Relaxed structures from a DFT study of MoO2Br2 adsorbed on Si-terminated tetragonal MoSi2(112) precovered with 12.1 O per nm²

They can include metastable forms and reference structures, such as a clean host or a free molecule. Learned potentials proposed many of the starting structures, and made any amorphous part.

A slab (Br2Mo25O17Si60, net moment 1 μB), relaxed in rev-vdW-DF2 with the first 48 atoms held:
104
Lattice="12.8556 0 0 -3.222 9.6417 0 0 0 27.5" pbc="T T F"
Si 3.178 3.18 6
Si 9.606 3.18 6
Si -0.039 6.394 6
Si 6.389 6.394 6
Si 3.172 9.608 6
Si 9.6 9.608 6
Si 5.609 2.397 6.673
Si 12.036 2.397 6.673
Si 2.392 5.611 6.673
Si 8.82 5.611 6.673
Si -0.825 8.825 6.673
Si 5.603 8.825 6.673
Mo 1.581 1.583 7.321
Mo 8.009 1.583 7.321
Mo 4.793 4.797 7.321
Mo 11.22 4.797 7.321
Mo 1.576 8.011 7.321
Mo 8.004 8.011 7.321
Si 3.982 0.769 7.968
Si 10.41 0.769 7.968
Si 0.765 3.983 7.968
Si 7.193 3.983 7.968
Si 3.977 7.197 7.968
Si 10.404 7.197 7.968
Si 3.196 3.199 8.641
Si 9.624 3.199 8.641
Si -0.02 6.413 8.641
Si 6.407 6.413 8.641
Si 3.191 9.627 8.641
Si 9.619 9.627 8.641
Mo 5.597 2.385 9.289
Mo 12.024 2.385 9.289
Mo 2.38 5.599 9.289
Mo 8.808 5.599 9.289
Mo -0.836 8.813 9.289
Mo 5.591 8.813 9.289
Si 1.57 1.571 9.937
Si 7.997 1.571 9.937
Si 4.781 4.785 9.937
Si 11.209 4.785 9.937
Si 1.564 7.999 9.937
Si 7.992 7.999 9.937
Si 4 0.787 10.609
Si 10.428 0.787 10.609
Si 0.784 4.001 10.609
Si 7.212 4.001 10.609
Si 3.995 7.215 10.609
Si 10.423 7.215 10.609
Mo 12.835 0.001 11.246
Mo 3.198 3.198 11.183
Mo 9.616 3.185 11.206
Mo -0.022 6.401 11.167
Mo 6.392 6.4 11.218
Mo 3.191 9.631 11.301
Si 5.562 2.361 12.043
Si 11.986 2.421 12.044
Si 2.388 5.552 11.955
Si 8.767 5.592 12.04
Si -0.779 8.766 11.987
Si 5.588 8.797 11.975
Si 1.642 1.729 12.429
Si 1.583 8.05 12.429
Si -1.528 4.866 12.504
Si 4.873 4.854 12.532
Si 8.109 1.648 12.571
Si 8.123 8.037 12.569
Mo 0.827 4.018 13.149
Mo 10.45 7.176 13.106
Mo 10.457 0.721 13.196
Mo 3.929 0.803 13.187
Mo 7.193 3.98 13.189
Mo 3.922 7.182 13.166
Si -2.363 9.275 14.205
Si 3.115 9.088 14.35
Si 2.256 5.84 14.539
Si 5.758 8.885 14.521
Si 10.132 2.68 14.629
O 9.14 4.021 14.748
O 0.54 5.716 14.665
O -0.24 0.781 14.753
O 2.383 0.287 14.86
O 5.685 7.219 14.863
Si 0.041 2.466 15.009
O 3.963 2.749 14.982
Si 5.502 3.499 14.977
Si 9.503 5.748 15.002
Si 6.618 5.785 14.993
Si -0.886 6.611 15.039
Si 2.39 3.438 15.143
O 1.686 9.623 15.101
O 4.394 9.587 15.291
O 11.413 2.911 15.655
O 8.056 6.166 15.747
O 2.732 4.913 15.85
Si 0.254 9.263 15.918
O 5.602 4.839 15.966
O 10.855 5.792 16.011
O 1.329 2.562 16.101
O -0.083 7.703 16.063
O 3.537 0.365 17.349
Br 6.431 2.086 17.348
Mo 4.426 1.486 18.612
Br 3.408 3.631 18.926
O 4.991 0.822 20.038

A slab (Br2Mo25O17Si60), relaxed in rev-vdW-DF2 with the first 48 atoms held:
104
Lattice="12.8556 0 0 -3.222 9.6417 0 0 0 27.5" pbc="T T F"
Si 3.178 3.18 6
Si 9.606 3.18 6
Si -0.039 6.394 6
Si 6.389 6.394 6
Si 3.172 9.608 6
Si 9.6 9.608 6
Si 5.609 2.397 6.673
Si 12.036 2.397 6.673
Si 2.392 5.611 6.673
Si 8.82 5.611 6.673
Si -0.825 8.825 6.673
Si 5.603 8.825 6.673
Mo 1.581 1.583 7.321
Mo 8.009 1.583 7.321
Mo 4.793 4.797 7.321
Mo 11.22 4.797 7.321
Mo 1.576 8.011 7.321
Mo 8.004 8.011 7.321
Si 3.982 0.769 7.968
Si 10.41 0.769 7.968
Si 0.765 3.983 7.968
Si 7.193 3.983 7.968
Si 3.977 7.197 7.968
Si 10.404 7.197 7.968
Si 3.196 3.199 8.641
Si 9.624 3.199 8.641
Si -0.02 6.413 8.641
Si 6.407 6.413 8.641
Si 3.191 9.627 8.641
Si 9.619 9.627 8.641
Mo 5.597 2.385 9.289
Mo 12.024 2.385 9.289
Mo 2.38 5.599 9.289
Mo 8.808 5.599 9.289
Mo -0.836 8.813 9.289
Mo 5.591 8.813 9.289
Si 1.57 1.571 9.937
Si 7.997 1.571 9.937
Si 4.781 4.785 9.937
Si 11.209 4.785 9.937
Si 1.564 7.999 9.937
Si 7.992 7.999 9.937
Si 4 0.787 10.609
Si 10.428 0.787 10.609
Si 0.784 4.001 10.609
Si 7.212 4.001 10.609
Si 3.995 7.215 10.609
Si 10.423 7.215 10.609
Mo 3.171 3.216 11.162
Mo -0.003 6.427 11.224
Mo 6.406 6.396 11.155
Mo 9.601 9.633 11.231
Mo 9.639 3.15 11.344
Mo 6.414 0.014 11.438
Si 5.486 2.491 11.916
Si 2.391 5.514 12.034
Si 8.779 5.599 12.028
Si 5.657 8.663 12.047
Si -0.82 8.818 11.953
Si 12.05 2.31 12.163
Si 8.101 7.955 12.429
Si 8.163 1.414 12.525
Si 1.633 1.728 12.467
Si 4.871 4.874 12.476
Si -1.504 4.9 12.564
Si 1.642 7.995 12.617
Mo 7.157 3.912 13.028
Mo 3.881 0.883 13.08
Mo 4.018 7.134 13.158
Mo -2.415 7.249 13.152
Mo 0.79 3.996 13.274
Mo 10.471 0.54 13.391
Si 9.698 2.855 13.907
Si 6.233 0.145 14.122
O 8.045 2.329 14.098
O 1.58 8.859 14.232
Si 9.234 8.994 14.434
Si -1.027 9.24 14.437
Si 2.254 5.908 14.592
O 3.952 2.726 14.722
Si 5.615 3.001 14.826
O 5.762 6.836 14.788
Si 5.795 8.539 14.85
O 4.107 8.722 14.797
O 0.799 0.583 14.899
O 9.912 4.084 14.926
O 0.57 5.915 14.914
Si 6.687 5.405 14.965
Si 9.697 5.739 15.085
Si -0.877 6.806 15.144
O 5.992 1.395 15.185
Si 0.42 2.297 15.25
Si 2.559 3.527 15.155
O 8.128 5.851 15.668
O 2.944 4.995 15.82
O -0.524 8.328 15.752
O 5.924 4.227 15.934
Mo 10.496 0.808 15.997
O 11.952 2.017 16.204
O 1.737 2.587 16.236
O -1.927 6.046 16.194
O 6.17 8.935 16.411
Br 8.988 8.706 16.922
Br 8.946 2.253 17.151

A slab (Br2Mo25O17Si60, net moment 0.6 μB), relaxed in rev-vdW-DF2 with the first 48 atoms held:
104
Lattice="12.8556 0 0 -3.222 9.6417 0 0 0 27.5" pbc="T T F"
Si 3.178 3.18 6
Si 9.606 3.18 6
Si -0.039 6.394 6
Si 6.389 6.394 6
Si 3.172 9.608 6
Si 9.6 9.608 6
Si 5.609 2.397 6.673
Si 12.036 2.397 6.673
Si 2.392 5.611 6.673
Si 8.82 5.611 6.673
Si -0.825 8.825 6.673
Si 5.603 8.825 6.673
Mo 1.581 1.583 7.321
Mo 8.009 1.583 7.321
Mo 4.793 4.797 7.321
Mo 11.22 4.797 7.321
Mo 1.576 8.011 7.321
Mo 8.004 8.011 7.321
Si 3.982 0.769 7.968
Si 10.41 0.769 7.968
Si 0.765 3.983 7.968
Si 7.193 3.983 7.968
Si 3.977 7.197 7.968
Si 10.404 7.197 7.968
Si 3.196 3.199 8.641
Si 9.624 3.199 8.641
Si -0.02 6.413 8.641
Si 6.407 6.413 8.641
Si 3.191 9.627 8.641
Si 9.619 9.627 8.641
Mo 5.597 2.385 9.289
Mo 12.024 2.385 9.289
Mo 2.38 5.599 9.289
Mo 8.808 5.599 9.289
Mo -0.836 8.813 9.289
Mo 5.591 8.813 9.289
Si 1.57 1.571 9.937
Si 7.997 1.571 9.937
Si 4.781 4.785 9.937
Si 11.209 4.785 9.937
Si 1.564 7.999 9.937
Si 7.992 7.999 9.937
Si 4 0.787 10.609
Si 10.428 0.787 10.609
Si 0.784 4.001 10.609
Si 7.212 4.001 10.609
Si 3.995 7.215 10.609
Si 10.423 7.215 10.609
Mo 3.2 3.194 11.188
Mo 9.612 3.191 11.217
Mo -0.024 6.424 11.194
Mo 6.396 6.413 11.183
Mo 3.184 9.625 11.239
Mo 9.619 9.624 11.223
Si 5.587 2.438 11.993
Si 12.013 2.376 12.036
Si 2.428 5.57 12.001
Si 8.778 5.624 11.985
Si 5.582 8.801 11.985
Si -0.815 8.803 12.117
Si 1.688 1.678 12.523
Si -1.535 4.868 12.495
Si 4.872 4.911 12.53
Si 1.639 8.084 12.532
Si 8.081 8.055 12.54
Si 8.09 1.627 12.551
Mo 0.825 3.987 13.105
Mo 7.201 4.022 13.107
Mo 10.405 7.184 13.128
Mo 10.397 0.72 13.192
Mo 4.056 0.807 13.198
Mo 3.956 7.245 13.191
Si 6.186 0.57 14.384
Si -2.855 9.07 14.545
Si 10.044 2.698 14.592
Si 2.212 5.832 14.576
O 12.237 0.784 14.673
O 9.063 4.04 14.711
O 0.5 5.525 14.7
O 4.052 8.981 14.746
O 5.665 7.069 14.781
Si 5.807 8.798 14.797
Si -0.045 2.446 14.927
O 3.948 2.647 14.854
Si 5.598 3.209 14.965
Si 2.402 3.356 15.043
Si 6.588 5.636 14.989
Si 9.466 5.744 15.01
Si -0.879 6.497 15.004
Si -0.213 9.11 14.952
O 6.339 1.783 15.527
O 11.36 3.004 15.557
O -1.679 9.556 15.603
O 8.008 6.138 15.737
O 2.779 4.811 15.777
O 0.065 7.694 15.751
O 1.262 2.537 15.983
O 5.757 4.534 15.983
O 10.825 5.785 16.019
O 6.109 9.045 16.455
Br 8.905 2.439 17.993
Mo 9.729 0.189 18.067
Br 12.099 0.44 18.308
O 5.889 9.102 19.444

A slab (Br2Mo25O17Si60, net moment 0.5 μB), relaxed in rev-vdW-DF2 with the first 48 atoms held:
104
Lattice="12.8556 0 0 -3.222 9.6417 0 0 0 27.5" pbc="T T F"
Si 3.178 3.18 6
Si 9.606 3.18 6
Si -0.039 6.394 6
Si 6.389 6.394 6
Si 3.172 9.608 6
Si 9.6 9.608 6
Si 5.609 2.397 6.673
Si 12.036 2.397 6.673
Si 2.392 5.611 6.673
Si 8.82 5.611 6.673
Si -0.825 8.825 6.673
Si 5.603 8.825 6.673
Mo 1.581 1.583 7.321
Mo 8.009 1.583 7.321
Mo 4.793 4.797 7.321
Mo 11.22 4.797 7.321
Mo 1.576 8.011 7.321
Mo 8.004 8.011 7.321
Si 3.982 0.769 7.968
Si 10.41 0.769 7.968
Si 0.765 3.983 7.968
Si 7.193 3.983 7.968
Si 3.977 7.197 7.968
Si 10.404 7.197 7.968
Si 3.196 3.199 8.641
Si 9.624 3.199 8.641
Si -0.02 6.413 8.641
Si 6.407 6.413 8.641
Si 3.191 9.627 8.641
Si 9.619 9.627 8.641
Mo 5.597 2.385 9.289
Mo 12.024 2.385 9.289
Mo 2.38 5.599 9.289
Mo 8.808 5.599 9.289
Mo -0.836 8.813 9.289
Mo 5.591 8.813 9.289
Si 1.57 1.571 9.937
Si 7.997 1.571 9.937
Si 4.781 4.785 9.937
Si 11.209 4.785 9.937
Si 1.564 7.999 9.937
Si 7.992 7.999 9.937
Si 4 0.787 10.609
Si 10.428 0.787 10.609
Si 0.784 4.001 10.609
Si 7.212 4.001 10.609
Si 3.995 7.215 10.609
Si 10.423 7.215 10.609
Mo 3.199 3.199 11.185
Mo 9.613 3.183 11.213
Mo -0.019 6.421 11.193
Mo 6.392 6.413 11.188
Mo 3.194 9.621 11.25
Mo 9.607 9.624 11.212
Si 5.585 8.803 11.943
Si 5.572 2.428 12.018
Si 12.02 2.379 12.025
Si 2.424 5.566 11.982
Si 8.781 5.614 11.989
Si -0.816 8.809 12.157
Si 1.695 1.676 12.522
Si -1.535 4.866 12.495
Si 4.87 4.909 12.528
Si 8.104 8.044 12.536
Si 8.097 1.631 12.564
Si 1.625 8.101 12.552
Mo 0.827 3.988 13.105
Mo 7.205 4.021 13.109
Mo 10.408 7.171 13.109
Mo 10.431 0.719 13.21
Mo 4.049 0.814 13.209
Mo 3.944 7.251 13.211
Si 6.199 0.58 14.355
Si 5.755 8.72 14.438
O 12.336 0.768 14.641
Si 10.106 2.699 14.611
Si 2.208 5.834 14.553
Si -2.719 9.061 14.556
O 9.116 4.028 14.733
O 0.508 5.538 14.671
O 3.966 2.663 14.849
O 4.049 8.975 14.774
Si -0.001 2.43 14.939
O 5.669 7.066 14.881
Si 5.622 3.21 14.96
Si 2.424 3.374 15.035
Si 6.618 5.627 15.011
Si 9.502 5.743 15.014
Si -0.85 6.555 14.982
Si 0.006 9.302 15.386
O 6.351 1.778 15.526
O 11.406 2.963 15.602
O 8.041 6.122 15.746
O 0.116 7.684 15.749
O -1.629 9.542 15.674
O 2.793 4.835 15.767
O 1.313 2.537 15.987
O 5.777 4.526 15.993
O 10.868 5.81 16.002
O 3.938 0.336 16.795
Mo 4.744 0.521 18.411
Br 3.663 9.09 18.366
Br 5.165 2.821 18.886
O 0.681 9.506 19.702

A slab (Br2Mo25O17Si60), relaxed in rev-vdW-DF2 with the first 48 atoms held:
104
Lattice="12.8556 0 0 -3.222 9.6417 0 0 0 27.5" pbc="T T F"
Si 3.178 3.18 6
Si 9.606 3.18 6
Si -0.039 6.394 6
Si 6.389 6.394 6
Si 3.172 9.608 6
Si 9.6 9.608 6
Si 5.609 2.397 6.673
Si 12.036 2.397 6.673
Si 2.392 5.611 6.673
Si 8.82 5.611 6.673
Si -0.825 8.825 6.673
Si 5.603 8.825 6.673
Mo 1.581 1.583 7.321
Mo 8.009 1.583 7.321
Mo 4.793 4.797 7.321
Mo 11.22 4.797 7.321
Mo 1.576 8.011 7.321
Mo 8.004 8.011 7.321
Si 3.982 0.769 7.968
Si 10.41 0.769 7.968
Si 0.765 3.983 7.968
Si 7.193 3.983 7.968
Si 3.977 7.197 7.968
Si 10.404 7.197 7.968
Si 3.196 3.199 8.641
Si 9.624 3.199 8.641
Si -0.02 6.413 8.641
Si 6.407 6.413 8.641
Si 3.191 9.627 8.641
Si 9.619 9.627 8.641
Mo 5.597 2.385 9.289
Mo 12.024 2.385 9.289
Mo 2.38 5.599 9.289
Mo 8.808 5.599 9.289
Mo -0.836 8.813 9.289
Mo 5.591 8.813 9.289
Si 1.57 1.571 9.937
Si 7.997 1.571 9.937
Si 4.781 4.785 9.937
Si 11.209 4.785 9.937
Si 1.564 7.999 9.937
Si 7.992 7.999 9.937
Si 4 0.787 10.609
Si 10.428 0.787 10.609
Si 0.784 4.001 10.609
Si 7.212 4.001 10.609
Si 3.995 7.215 10.609
Si 10.423 7.215 10.609
Mo 3.199 3.192 11.187
Mo 9.613 3.188 11.211
Mo -0.022 6.422 11.193
Mo 6.39 6.414 11.191
Mo 3.189 9.621 11.243
Mo 9.614 9.623 11.223
Si 5.572 8.806 11.95
Si 5.591 2.424 11.999
Si 12.008 2.376 12.029
Si 2.42 5.556 11.983
Si 8.78 5.616 12
Si -0.818 8.805 12.118
Si 1.688 1.675 12.525
Si -1.537 4.867 12.494
Si 4.864 4.907 12.527
Si 8.095 8.046 12.529
Si 1.634 8.084 12.525
Si 8.088 1.644 12.553
Mo 0.822 3.981 13.108
Mo 7.191 4.023 13.111
Mo 10.412 7.184 13.129
Mo 10.406 0.724 13.218
Mo 4.051 0.803 13.206
Mo 3.94 7.245 13.21
Si 6.134 0.522 14.446
Si 2.21 5.813 14.545
Si 5.738 8.709 14.453
Si 10.071 2.704 14.615
Si -2.854 9.06 14.561
O 12.253 0.787 14.671
O 9.083 4.038 14.721
O 0.505 5.521 14.699
O 3.961 2.64 14.832
O 4.028 8.953 14.789
Si -0.032 2.447 14.946
O 5.643 7.049 14.872
Si 5.623 3.173 14.96
Si 2.418 3.35 15.038
Si 6.603 5.626 15.009
Si 9.483 5.741 15.014
Si -0.868 6.5 15.004
Si -0.222 9.112 14.963
O 6.33 1.746 15.554
O 11.375 2.995 15.595
O -1.685 9.54 15.628
O 2.808 4.816 15.747
O 8.024 6.147 15.724
O 0.084 7.694 15.743
O 1.286 2.534 15.986
O 5.805 4.485 16.018
O 10.842 5.786 16.019
O 5.749 6.271 18.11
Br 8.134 3.75 18.266
Br 4.066 3.205 18.464
Mo 5.955 4.707 18.732
O 5.999 4.91 20.403

A slab (Mo24O15Si60), relaxed in rev-vdW-DF2 with the first 48 atoms held:
99
Lattice="12.8556 0 0 -3.222 9.6417 0 0 0 27.5" pbc="T T F"
Si 3.178 3.18 6
Si 9.606 3.18 6
Si -0.039 6.394 6
Si 6.389 6.394 6
Si 3.172 9.608 6
Si 9.6 9.608 6
Si 5.609 2.397 6.673
Si 12.036 2.397 6.673
Si 2.392 5.611 6.673
Si 8.82 5.611 6.673
Si -0.825 8.825 6.673
Si 5.603 8.825 6.673
Mo 1.581 1.583 7.321
Mo 8.009 1.583 7.321
Mo 4.793 4.797 7.321
Mo 11.22 4.797 7.321
Mo 1.576 8.011 7.321
Mo 8.004 8.011 7.321
Si 3.982 0.769 7.968
Si 10.41 0.769 7.968
Si 0.765 3.983 7.968
Si 7.193 3.983 7.968
Si 3.977 7.197 7.968
Si 10.404 7.197 7.968
Si 3.196 3.199 8.641
Si 9.624 3.199 8.641
Si -0.02 6.413 8.641
Si 6.407 6.413 8.641
Si 3.191 9.627 8.641
Si 9.619 9.627 8.641
Mo 5.597 2.385 9.289
Mo 12.024 2.385 9.289
Mo 2.38 5.599 9.289
Mo 8.808 5.599 9.289
Mo -0.836 8.813 9.289
Mo 5.591 8.813 9.289
Si 1.57 1.571 9.937
Si 7.997 1.571 9.937
Si 4.781 4.785 9.937
Si 11.209 4.785 9.937
Si 1.564 7.999 9.937
Si 7.992 7.999 9.937
Si 4 0.787 10.609
Si 10.428 0.787 10.609
Si 0.784 4.001 10.609
Si 7.212 4.001 10.609
Si 3.995 7.215 10.609
Si 10.423 7.215 10.609
Mo 3.201 3.203 11.184
Mo 9.617 3.186 11.202
Mo -0.019 6.408 11.168
Mo 6.39 6.402 11.22
Mo 3.197 9.622 11.243
Mo 9.611 9.64 11.228
Si 2.387 5.563 11.969
Si 8.775 5.596 12.047
Si -0.779 8.774 11.99
Si 5.575 8.808 11.989
Si 5.567 2.327 12.053
Si 11.99 2.421 12.053
Si 1.657 1.728 12.435
Si 1.608 8.085 12.444
Si -1.524 4.874 12.509
Si 4.867 4.863 12.52
Si 8.119 1.639 12.562
Si 8.129 8.039 12.567
Mo 0.826 4.022 13.149
Mo 10.452 7.183 13.105
Mo 10.458 0.713 13.198
Mo 3.929 0.774 13.205
Mo 7.199 3.974 13.171
Mo 3.931 7.203 13.193
Si -2.297 9.257 14.281
Si 2.251 5.846 14.55
Si 10.138 2.662 14.645
Si 5.776 8.851 14.552
Si 3.135 8.974 14.601
O -0.223 0.768 14.736
O 9.161 4.01 14.737
O 0.544 5.735 14.659
O 2.405 0.275 14.828
Si 5.459 3.53 14.87
O 5.718 7.172 14.864
O 4.95 0.054 15.038
Si 0.051 2.449 15.013
O 3.954 2.764 14.953
Si 6.656 5.746 15.014
Si 9.533 5.734 15.003
Si -0.863 6.662 15.07
Si 2.387 3.441 15.156
O 4.458 9.506 15.444
O 11.423 2.891 15.659
O 8.086 6.143 15.757
O 2.744 4.918 15.851
O 5.654 4.758 15.978
O 10.879 5.79 16.002
O -0.086 7.753 16.049
O 1.329 2.565 16.106
Si 0.192 9.394 16.261
